Relaxed surfaces of NPF2 (Cmc21)

Miller indices refer to the conventional cell with roughly a = 8.3 Å, b = 5.2 Å, c = 5.0 Å. A slab's termination, or an adsorbate's site, needn't be the most stable one. Unless it was free, the lattice is the bulk crystal's, which may come from another functional.

A (100) slab (12 F, 6 N and 6 P atoms), relaxed in r2SCAN+rVV10:
24
Lattice="4.9068 0 0 0 5.1429 0 0 0 24.3561" pbc="T T F"
F 0.575 1.699 6.821
F 3.028 3.444 6.821
N 2.464 0.515 7.961
P 0.925 0.741 7.977
P 3.378 4.402 7.977
N 0.011 4.628 7.961
F 0.588 1.668 9.165
F 3.042 3.475 9.165
F 3.026 0.885 11.007
F 0.573 4.258 11.007
P 3.368 1.831 12.178
N 4.906 2.058 12.178
N 2.452 3.085 12.178
P 0.914 3.312 12.178
F 3.026 0.885 13.35
F 0.573 4.258 13.35
F 0.588 1.668 15.191
F 3.042 3.475 15.191
N 2.464 0.515 16.395
P 0.925 0.741 16.379
P 3.378 4.402 16.379
N 0.011 4.628 16.395
F 0.575 1.699 17.535
F 3.028 3.444 17.535

A (110) slab (12 F, 6 N and 6 P atoms), relaxed in r2SCAN+rVV10:
24
Lattice="4.9068 0 0 0 4.9132 0 0 0 26.5047" pbc="T T F"
F 0.552 4.271 6.786
F 0.61 1.37 7.984
P 0.919 4.783 8.19
N 2.458 4.633 8.367
N 0.005 4.165 9.283
P 3.373 4.031 9.468
F 3.051 2.538 9.704
F 3.013 4.57 10.869
F 0.583 1.624 11.202
F 0.577 3.627 12.418
P 0.922 2.135 12.619
N 2.46 2.021 12.815
N 0.006 1.482 13.69
P 3.375 1.368 13.886
F 3.031 4.789 14.087
F 3.036 1.879 15.303
F 0.559 3.846 15.636
F 0.598 0.965 16.801
P 0.92 4.385 17.037
N 2.458 4.251 17.222
N 0.005 3.783 18.138
P 3.372 3.633 18.315
F 3.064 2.133 18.521
F 3.005 4.145 19.719

A (310) slab (20 F, 10 N and 10 P atoms), relaxed in r2SCAN+rVV10:
40
Lattice="4.9068 0 0 0 8.7772 0 0 0 27.1203" pbc="T T F"
F 0.575 0.539 6.804
P 0.927 0.196 8.264
N 2.466 8.757 8.342
F 3.022 6.265 8.411
N 0.012 7.846 8.818
F 0.6 1.559 8.911
P 3.38 7.661 8.956
F 0.543 4.631 9.243
F 3.054 7.424 10.447
P 0.915 4.385 10.717
N 2.454 4.164 10.793
F 3.057 1.684 10.899
F 0.607 5.79 11.279
P 3.37 3.094 11.448
N 0.001 3.31 11.366
F 0.584 0.149 11.731
F 3.001 2.854 12.927
P 0.917 8.641 13.211
F 3.021 5.951 13.319
N 2.455 8.445 13.326
F 0.568 1.248 13.801
N 0.002 7.53 13.794
P 3.37 7.335 13.909
F 0.547 4.344 14.194
F 3.037 7.05 15.389
P 0.917 4.104 15.672
F 3.06 1.408 15.841
N 2.454 3.889 15.755
F 0.603 5.514 16.221
N 0.001 3.034 16.327
P 3.369 2.814 16.403
F 0.601 8.552 16.673
F 2.996 2.567 17.877
F 3.053 5.639 18.209
P 0.926 8.315 18.164
N 2.466 8.129 18.302
F 0.569 0.933 18.709
N 0.013 7.218 18.779
P 3.38 7.003 18.857
F 3.028 6.66 20.317

A (010) slab (20 F, 10 N and 10 P atoms), relaxed in r2SCAN+rVV10:
40
Lattice="4.9068 0 0 0 8.3732 0 0 0 27.2985" pbc="T T F"
F 0.581 1.172 6.842
F 0.581 7.201 6.842
P 0.92 0 7.782
N 2.461 0 8.012
N 0.008 0 9.04
P 3.377 0 9.265
F 0.58 3.016 9.355
F 0.58 5.357 9.355
F 3.034 1.171 10.212
F 3.034 7.202 10.212
P 0.918 4.187 10.304
N 2.456 4.187 10.532
N 0.003 4.187 11.557
P 3.371 4.187 11.787
F 0.58 1.172 11.964
F 0.58 7.201 11.964
F 3.031 3.016 12.734
F 3.031 5.357 12.734
P 0.922 0 12.909
N 2.46 0 13.135
N 0.007 0 14.163
P 3.375 0 14.389
F 0.577 3.016 14.565
F 0.577 5.357 14.565
F 3.033 1.172 15.334
F 3.033 7.201 15.334
P 0.918 4.187 15.512
N 2.456 4.187 15.741
N 0.003 4.187 16.767
P 3.372 4.187 16.995
F 0.581 1.171 17.086
F 0.581 7.202 17.086
F 3.033 3.016 17.944
F 3.033 5.357 17.944
P 0.924 0 18.033
N 2.462 0 18.258
N 0.007 0 19.287
P 3.374 0 19.517
F 3.034 1.172 20.457
F 3.034 7.201 20.457
